Relaxed structures: amorphous Si49Y30Al21 oxynitride with 32% N

A learned potential made each cell by melting and quenching, and DFT then relaxed it at 0 K.

A cell of the glass, with its volume free (Al9N19O41Si19Y12), relaxed in r2SCAN+rVV10:
100
Lattice="10.6617 0 0 0 10.6617 0 0 0 10.6617" pbc="T T T"
N 9.896 9.194 0.076
Si 6.693 6.056 0.153
Si 7.608 0.349 0.317
O 3.628 3.09 0.274
Y 9.838 5.064 0.289
Y 1.75 7.581 0.268
Al 5.294 8.864 0.307
O 6.271 1.266 0.444
O 7.129 9.443 0.407
O 0.925 1.09 0.5
O 1.048 3.744 0.515
Al 8.432 8.297 0.619
Y 5.917 3.434 0.82
N 5.676 7.109 0.909
Si 2.639 4.188 1.011
O 7.616 5.051 1.144
O 1.84 9.507 1.561
O 8.445 0.718 1.724
O 3.607 0.785 1.711
O 0.166 6.48 1.688
O 5.172 9.477 1.96
Y 10.581 10.408 2.014
N 4.849 4.869 2.243
Si 4.614 6.576 2.191
O 3.005 6.906 2.207
O 8.486 7.702 2.257
Si 2.665 10.448 2.602
Y 5.551 0.933 2.698
N 2.409 3.97 2.706
O 10.051 2.44 2.841
N 7.07 2.907 2.801
Si 9.868 7.165 2.9
Si 8.487 1.948 3.019
Y 7.221 5.461 3.371
N 1.556 0.751 3.538
Al 1.098 2.675 3.532
Si 5.056 8.94 3.527
Si 4.121 4.167 3.652
Y 1.562 6.027 3.685
N 5.264 7.259 3.68
N 0.259 8.22 3.676
O 3.449 9.509 3.722
O 9.513 5.834 3.775
O 4.164 2.477 4.018
N 6.056 10.058 4.256
N 8.135 1.28 4.516
O 5.583 4.393 4.587
Al 6.858 3.015 4.8
O 3.309 5.169 4.914
N 0.997 3.852 5.041
O 7.969 4.283 5.169
Al 1.996 0.205 5.259
Si 6.93 0.381 5.258
Si 0.114 8.268 5.374
Si 4.299 1.939 5.627
O 3.635 0.513 5.748
O 9.39 9.079 5.656
N 5.97 1.76 5.914
Si 2.344 4.217 5.961
Y 9.787 4.769 5.993
Y 5.332 6.553 6.006
N 0.361 6.756 6.092
O 7.298 7.502 6.111
O 1.323 9.343 6.066
O 1.21 1.346 6.312
O 3.441 3.089 6.451
Si 8.138 8.757 6.65
O 7.302 10.218 6.661
O 5.497 4.706 7.295
O 2.171 5.052 7.379
O 9.793 2.411 7.506
O 4.504 7.736 7.477
Si 0.444 1.451 7.666
Al 1.073 6.487 7.811
Si 1.426 9.474 7.818
O 8.084 5.387 7.905
Y 6.061 0.844 8.219
N 8.751 8.552 8.221
O 2.793 10.285 8.241
Si 6.749 4.534 8.287
N 0.114 10.519 8.268
O 7.213 2.947 8.491
N 1.792 8.004 8.512
Al 8.944 6.784 8.64
Al 3.723 8.71 8.661
O 4.456 2.081 8.797
Y 3.804 4.177 8.802
Al 8.734 2.226 8.861
O 1.307 2.254 8.92
N 10.506 5.973 9.108
Si 9.481 9.805 9.181
N 8.32 0.519 9.431
O 5.12 9.963 9.432
N 6.006 4.942 9.764
Y 3.268 0.844 10.138
O 9.633 2.875 10.226
O 8.034 6.881 10.235
Si 0.546 2.416 10.398
O 3.635 8.44 10.422
O 2.77 5.442 10.613

A cell of the glass, with its volume free (Al8N20O42Si21Y12), relaxed in r2SCAN+rVV10:
103
Lattice="10.9831 0 0 0 10.9831 0 0 0 10.9831" pbc="T T T"
Y 7.867 4.695 0.138
N 1.35 10.787 0.082
O 10.006 4.291 0.232
N 6.302 10.215 0.249
O 1.261 2.795 0.304
O 4.182 3.139 0.324
Y 10.606 6.487 0.472
O 7.058 2.406 0.608
O 4.332 6.161 0.761
O 1.8 6.624 0.752
Si 0.905 1.209 0.851
N 10.273 1.615 1.14
O 6.697 6.283 1.108
Y 8.342 0.469 1.193
Si 10.774 3.246 1.191
Y 2.171 8.93 1.269
Si 5.468 10.314 1.719
O 3.859 10.822 1.833
Al 3.013 6.095 1.893
O 9.441 7.195 2.029
O 5.307 8.75 2.134
O 1.599 1.165 2.357
O 7.893 4.694 2.522
O 5.349 4.407 2.568
Si 6.526 5.591 2.579
O 6.365 0.217 2.72
N 2.65 4.504 2.668
N 10.887 3.838 2.756
Si 3.041 0.736 3.004
N 3.049 7.541 3.097
O 3.957 2.064 3.206
Si 4.027 3.703 3.19
Si 9.733 8.065 3.281
O 0.426 8.576 3.285
O 8.946 9.506 3.339
O 8.796 1.19 3.415
Si 1.209 4.491 3.589
Al 4.829 7.931 3.641
N 6.258 6.719 3.839
Y 8.853 3.364 3.88
Si 1.622 7.577 4.035
Y 10.815 0.321 4.134
Al 7.158 0.952 4.099
N 0.806 6.114 4.1
N 2.428 10.761 4.237
O 6.808 2.608 4.461
O 4.132 4.06 4.804
N 9.159 7.285 4.757
O 4.53 9.057 5.028
N 1.505 3.718 5.139
Si 7.412 6.802 5.137
Al 8.417 9.399 5.1
Al 10.415 6.049 5.295
Si 3.035 9.712 5.375
O 7.321 10.768 5.37
O 10.677 1.835 5.616
N 1.916 8.332 5.629
N 9.814 4.363 5.745
O 9.986 9.982 5.682
O 7.139 8.291 5.838
Si 2.904 4.262 5.938
N 7.327 5.361 6.019
Y 5.847 3.578 6.095
Si 0.161 3.286 6.15
N 3.087 5.777 6.538
Si 2.103 7.017 6.812
Y 5.879 9.888 6.82
O 3.37 10.533 6.789
N 5.567 1.366 6.903
Si 8.477 4.473 6.914
O 0.35 6.491 6.891
O 3.416 3.109 7.033
Al 3.809 1.355 7.299
Y 10.718 8.833 7.273
N 7.791 2.976 7.362
Si 7.072 1.523 7.676
N 0.491 3.761 7.777
O 8.986 8.124 8.124
Si 10.843 5.29 8.179
N 9.115 5.418 8.21
O 2.162 7.823 8.246
N 7.381 0.171 8.586
O 2.828 1.243 8.738
O 0.388 10.163 8.762
Si 8.29 6.889 8.874
O 5.033 9.873 8.915
O 6.673 7.029 9.031
Y 2.723 10.051 9.08
Y 2.15 3.254 9.228
O 0.646 5.945 9.428
O 3.156 5.249 9.589
Si 6.111 10.882 9.68
O 5.338 1.356 9.874
Al 2.262 6.831 9.899
O 5.964 4.12 10.016
Si 10.975 9.947 10.348
O 8.758 6.663 10.409
O 3.338 8.34 10.498
Al 4.424 4.803 10.688
O 0.508 8.43 10.717
Si 5.663 2.636 10.791
Y 5.673 7.842 10.848
O 9.518 10.193 10.908

A cell of the glass, with its volume free (Al9N19O41Si19Y12), relaxed in r2SCAN+rVV10:
100
Lattice="10.847 0 0 0 10.847 0 0 0 10.847" pbc="T T T"
O 6.175 4.906 0.08
Si 0.799 4.985 0.091
Si 9.104 6.652 0.125
Y 8.129 3.46 0.27
Si 6.834 6.323 0.436
O 9.86 8.043 0.421
N 1.369 9.239 0.513
Si 10.52 9.562 0.515
N 7.901 0.756 0.691
O 3.906 5.577 0.849
N 1.603 1.672 0.92
Al 6.178 1.007 1.105
Al 4.989 4.048 1.14
O 5.797 7.364 1.149
Si 4.177 7.134 1.236
O 6.253 2.742 1.428
N 8.187 5.988 1.413
N 1.197 4.571 1.647
N 10.132 10.588 1.888
Si 1.843 3.044 1.955
O 3.504 10.159 1.971
Si 8.857 0.909 2.114
N 9.321 2.577 2.154
O 3.507 3.301 2.246
Al 0.837 0.761 2.391
Al 2.026 8.897 2.366
O 5.553 0.632 2.724
N 3.438 7.556 2.703
O 5.468 4.529 2.937
O 0.709 7.781 2.995
Si 4.401 10.482 3.305
N 1.299 2.318 3.373
N 1.38 10.288 3.497
O 8.13 0.675 3.635
Si 9.475 3.468 3.583
Si 4.062 4.041 3.634
Y 1.217 5.843 3.565
Y 7.75 5.957 3.583
O 10.087 4.963 3.678
Y 6.432 2.505 3.757
O 5.242 9.13 3.795
O 7.978 3.844 4.147
Si 4.418 7.673 4.185
O 8.614 7.826 4.19
Y 10.337 9.157 4.219
O 3.23 5.194 4.319
N 5.844 6.795 4.635
N 3.703 0.119 4.762
O 4.474 2.992 4.787
O 10.041 2.491 4.855
Si 0.853 2.45 4.951
Si 2.082 10.579 4.99
Y 7.007 8.713 5.197
O 1.284 3.913 5.537
N 3.568 7.628 5.699
O 1.373 1.114 5.781
Y 8.46 1.076 5.934
N 1.39 9.357 6.022
O 9.416 10.022 6.068
Y 4.644 5.644 6.187
N 6.658 2.456 6.287
Y 4.751 1.303 6.405
O 1.154 6.48 6.397
O 6.394 10.48 6.499
Si 2.169 7.95 6.609
Si 1.335 4.882 6.861
O 10.086 1.649 7.309
O 2.855 4.829 7.444
O 6.511 5.067 7.43
O 7.062 8.175 7.463
Si 7.021 3.44 7.622
Y 0.282 10.576 7.65
O 8.621 3.809 7.694
O 0.219 4.187 7.81
Si 6.66 9.74 7.962
Si 9.933 3.028 8.18
N 2.413 8.209 8.346
O 4.154 1.751 8.371
Al 6.775 6.612 8.361
O 4.959 6.652 8.568
O 5.242 9.549 8.741
O 7.769 10.663 8.666
Al 4.186 8.191 8.882
O 1.513 0.831 9.152
N 6.671 2.759 9.168
Si 5.146 2.181 9.566
Y 3.421 5.022 9.551
N 9.805 2.347 9.769
Al 8.735 0.63 9.907
N 7.746 6.795 9.889
O 10.081 10.281 9.938
O 1.436 3.793 9.998
Al 1.89 7.97 10.123
Al 0.795 2.104 10.151
O 1.602 6.273 10.312
O 4.258 3.26 10.475
O 5.082 0.86 10.614
O 10.084 5.37 10.572
Y 2.941 0.13 10.698
O 3.668 7.989 10.681

A cell of the glass, with its volume free (Al8N20O40Si20Y12), relaxed in r2SCAN+rVV10:
100
Lattice="10.7464 0 0 0 10.7464 0 0 0 10.7464" pbc="T T T"
Si 4.217 9.877 0.143
O 10.692 3.859 0.158
Si 8.912 9.193 0.233
N 2.41 4.115 0.275
Si 0.442 0.739 0.517
O 3.166 8.703 0.55
O 9.843 7.923 0.735
Si 5.635 1.669 0.75
N 4.987 3.367 0.901
N 8.308 3.385 0.985
Al 1.021 5.095 1.023
O 6.417 6.4 0.989
N 4.528 0.459 1.129
O 1.407 6.761 1.211
Al 6.3 8.219 1.248
O 7.738 9.168 1.335
O 1.45 10.517 1.311
O 0.067 1.893 1.636
Si 3.45 3.847 1.612
Si 9.917 3.339 1.743
Al 5.691 4.997 1.976
O 6.61 1.605 2.141
O 5.135 8.625 2.427
Si 7.467 3.012 2.464
N 10.732 4.711 2.518
N 3.912 5.271 2.541
Y 3.256 7.508 2.509
O 2.713 2.901 2.686
Y 10.1 6.938 2.79
O 8.955 2.743 3.171
Y 1.813 0.993 3.283
N 6.598 4.158 3.295
Y 5.038 10.598 3.299
O 2.826 9.456 3.643
O 1.228 7.476 3.801
O 6.626 7.012 3.936
Y 1.713 4.447 4.181
O 3.591 0.971 4.573
O 0.798 2.519 4.57
O 9.165 7.36 4.648
Si 1.669 8.831 4.602
O 0.536 10.052 4.571
Y 5.442 5.454 4.853
O 4.024 7.233 5.028
N 8.723 0.066 5.077
Si 7.625 7.334 5.146
O 6.104 0.325 5.172
Y 8.844 2.352 5.304
Si 10.158 10.333 5.77
Si 7.354 10.281 5.866
O 3.26 3.486 5.96
Al 4.287 0.641 6.125
O 1.093 5.27 6.143
O 7.448 5.988 6.161
N 2.089 8.569 6.233
Si 3.789 8.204 6.334
N 7.296 8.622 6.255
O 4.503 9.688 6.507
O 9.99 3.459 6.628
O 10.55 0.923 6.684
Y 1.292 2.577 6.655
O 7.357 3.124 6.867
N 10.195 9.156 6.981
O 5.134 1.934 7.072
Si 4.295 3.389 7.195
N 5.209 4.855 7.194
O 2.694 0.92 7.334
O 7.301 0.224 7.497
Si 0.951 8.576 7.492
Al 7.141 4.808 7.559
Si 1.235 5.603 7.727
Y 8.943 7.361 7.753
N 4.366 7.591 7.775
Al 6.723 1.86 7.996
O 2.779 5.497 8.101
Si 4.283 6.005 8.149
Si 9.749 3.772 8.19
O 8.908 5.163 8.213
N 0.623 7.119 8.344
Y 6.039 8.954 8.292
N 0.722 4.074 8.549
Y 9.445 0.214 8.588
O 3.781 3.148 8.743
O 6.974 6.954 8.732
O 1.405 9.742 8.712
Si 2.353 0.396 8.825
N 8.967 2.491 9.019
O 8.421 9.014 9.392
O 3.742 10.542 9.435
N 6.764 4.249 9.475
O 4.697 5.703 9.742
N 1.315 1.501 9.823
Al 4.91 3.874 9.869
N 6.542 1.715 10.003
Si 1.3 3.299 10.005
Al 6.471 5.967 10.019
Si 7.776 2.997 10.146
O 5.567 8.975 10.504
Y 1.107 8.471 10.666
N 9.942 10.518 10.724

A cell of the glass, with its volume free (Al8N18O41Si19Y12), relaxed in r2SCAN+rVV10:
98
Lattice="10.7859 0 0 0 10.7859 0 0 0 10.7859" pbc="T T T"
N 9.643 6.865 0.036
O 1.409 6.054 0.091
Y 8.276 4.915 0.28
O 1.605 9.099 0.28
Al 7.462 10.296 0.392
O 0.065 2.242 0.548
N 5.406 10.191 0.526
N 7.638 2.763 0.606
O 3.661 3.965 0.907
O 9.154 9.675 0.876
Y 2.352 1.846 1.205
Y 5.982 7.733 1.402
O 9.943 4.513 1.801
O 7.246 5.925 1.818
Si 1.374 9.281 1.853
N 7.18 0.348 2.077
Si 7.648 1.988 2.088
Si 5.512 10.743 2.145
Al 10.48 2.896 2.174
Si 3.742 4.934 2.215
Y 0.367 6.203 2.24
O 1.012 0.031 2.308
O 4.513 1.254 2.422
O 4.755 6.188 2.382
O 2.827 8.815 2.497
O 0.192 8.387 2.551
O 2.299 5.353 2.779
O 7.551 8.415 2.901
N 9.151 1.937 2.976
N 1.284 2.529 3.033
Y 9.244 9.955 3.004
O 4.349 3.941 3.385
N 5.236 9.507 3.435
N 6.822 2.795 3.458
Y 6.529 5.235 3.591
Al 5.072 2.373 3.703
Si 3.534 9.287 3.886
Al 1.035 0.933 4.022
O 2.784 10.77 4.189
Si 8.339 2.656 4.326
Si 6.771 8.891 4.278
O 0.319 5.242 4.437
O 8.592 4.293 4.467
Y 2.041 3.932 4.572
O 10.36 0.096 4.769
N 7.798 10.038 4.965
N 3.221 8.366 5.245
Si 9.783 5.07 5.324
O 9.103 6.542 5.337
N 6.488 7.435 5.261
N 4.536 2.074 5.399
Al 3.169 0.927 5.618
O 1.638 1.822 5.607
Si 8.943 0.258 5.69
N 8.647 1.953 5.817
O 3.837 4.734 5.884
Si 7.793 6.892 6.264
Si 4.365 3.312 6.522
Y 4.372 6.859 6.484
O 0.701 8.84 6.641
Si 2.311 8.959 6.564
O 10.044 4.261 6.687
O 7.333 5.426 6.902
O 2.763 10.542 6.886
O 9.037 10.612 7.246
Al 9.287 2.806 7.376
O 8.558 7.814 7.373
O 5.575 3.697 7.526
O 3.298 2.771 7.642
O 2.96 8.099 7.775
Al 10.321 8.205 7.786
O 5.835 7.517 8.058
Si 6.893 4.448 8.158
Y 7.117 9.44 8.189
Y 1.926 1.262 8.26
O 0.434 6.816 8.548
N 10.478 1.882 8.619
N 7.921 3.193 8.625
O 5.228 10.365 8.587
O 3.939 5.786 8.656
Al 9.527 0.245 8.908
Si 5.322 6.521 9.239
N 9.961 9.274 9.221
Y 4.08 3.726 9.55
N 6.382 5.251 9.571
N 7.866 0.508 9.673
O 10.361 4.477 9.748
O 5.59 1.908 9.848
O 1.853 3.006 9.808
Y 2.564 7.629 9.831
Si 4.863 0.327 9.948
Si 7.301 2.102 9.864
Si 0.216 2.958 9.88
Si 0.066 6.074 9.943
O 3.291 0.817 10.069
O 7.489 8.557 10.37
O 4.69 7.343 10.486
Si 9.23 8.482 10.521

A cell of the glass, with its volume free (Al8N20O40Si20Y12), relaxed in r2SCAN+rVV10:
100
Lattice="10.7266 0 0 0 10.7266 0 0 0 10.7266" pbc="T T T"
O 8.651 0.302 0.078
O 10.375 2.028 0.099
Si 0.193 5.903 0.144
O 5.252 2.581 0.195
O 1.756 9.648 0.539
O 1.627 5.401 0.697
Si 5.578 6.553 0.684
N 7.221 5.973 0.755
Al 9.619 3.41 0.915
N 2.387 1.769 1.006
O 8.272 8.568 1.051
Y 10.308 9.545 1.344
Si 5.05 9.57 1.291
N 10.044 6.637 1.391
N 4.614 5.382 1.477
Si 8.395 7.01 1.483
Si 2.26 0.041 1.617
N 5.487 7.959 1.735
O 6.395 10.51 1.674
Y 4.525 1.8 2.094
N 3.834 10.394 2.084
O 8.39 3.501 2.313
N 0.112 3.546 2.489
Al 1.311 2.165 2.56
N 0.933 0.363 2.681
Y 6.521 4.607 2.758
Al 3.857 6.062 3.047
O 2.555 7.215 2.991
Y 0.741 5.711 3.089
O 7.782 7.047 3.088
Si 6.898 10.521 3.237
Si 6.241 7.774 3.314
O 8.51 10.693 3.438
Si 9.493 3.404 3.537
N 0.203 8.518 3.452
O 6.318 1.302 3.607
O 4.828 3.428 3.708
O 2.602 2.265 3.791
O 2.794 4.874 3.883
N 6.266 9.241 4.14
N 5.378 6.528 4.161
Si 1.688 7.948 4.212
Al 0.882 10.166 4.261
O 9.705 2.08 4.428
Si 3.381 3.49 4.509
O 9.502 4.776 4.535
N 7.294 3.561 4.748
Si 9.077 0.64 4.883
N 2.414 9.293 4.912
Si 6.561 2.093 5.059
N 0.974 6.733 5.206
Y 9.699 7.98 5.226
N 10.204 10.321 5.494
Si 8.199 4.633 5.635
O 5.105 1.743 5.756
Si 5.843 6.225 5.84
O 7.572 6.169 5.793
Y 4.419 9.183 5.773
N 7.727 1.088 5.91
O 3.149 3.48 6.175
O 5.472 4.725 6.248
O 0.654 1.994 6.816
N 5.203 7.318 6.957
O 3.381 0.011 7.146
O 8.7 4.158 7.113
Si 4.594 1.056 7.17
Y 1.508 6.414 7.329
O 5.789 10.593 7.303
Al 1.864 3.138 7.407
Al 10.128 3.13 7.386
O 0.618 4.441 7.391
O 10.512 8.068 7.39
Si 7.327 0.479 7.478
Al 4.618 4.047 7.575
Y 10.606 10.678 7.723
O 8.33 10.016 7.877
N 4.535 2.274 8.293
N 3.539 5.33 8.378
Si 4.339 6.843 8.378
O 3.084 7.942 8.388
O 9.535 1.851 8.481
O 6.069 4.076 8.915
Si 9.967 7.847 8.912
N 7.1 1.36 8.971
O 1.434 0.458 9.13
O 8.475 7.243 9.051
O 1.964 3.098 9.195
Si 5.85 2.48 9.397
Y 7.925 5.098 9.425
Y 3.06 9.849 9.373
O 0.388 6.767 9.467
O 10.119 9.212 9.721
O 5.236 6.919 9.819
Si 8.68 1.661 9.911
Y 7.48 9.465 9.945
Al 1.293 1.826 10.2
O 9.967 4.673 10.382
O 5.072 9.678 10.378
O 8.135 3.076 10.543
Y 3.312 4.311 10.476
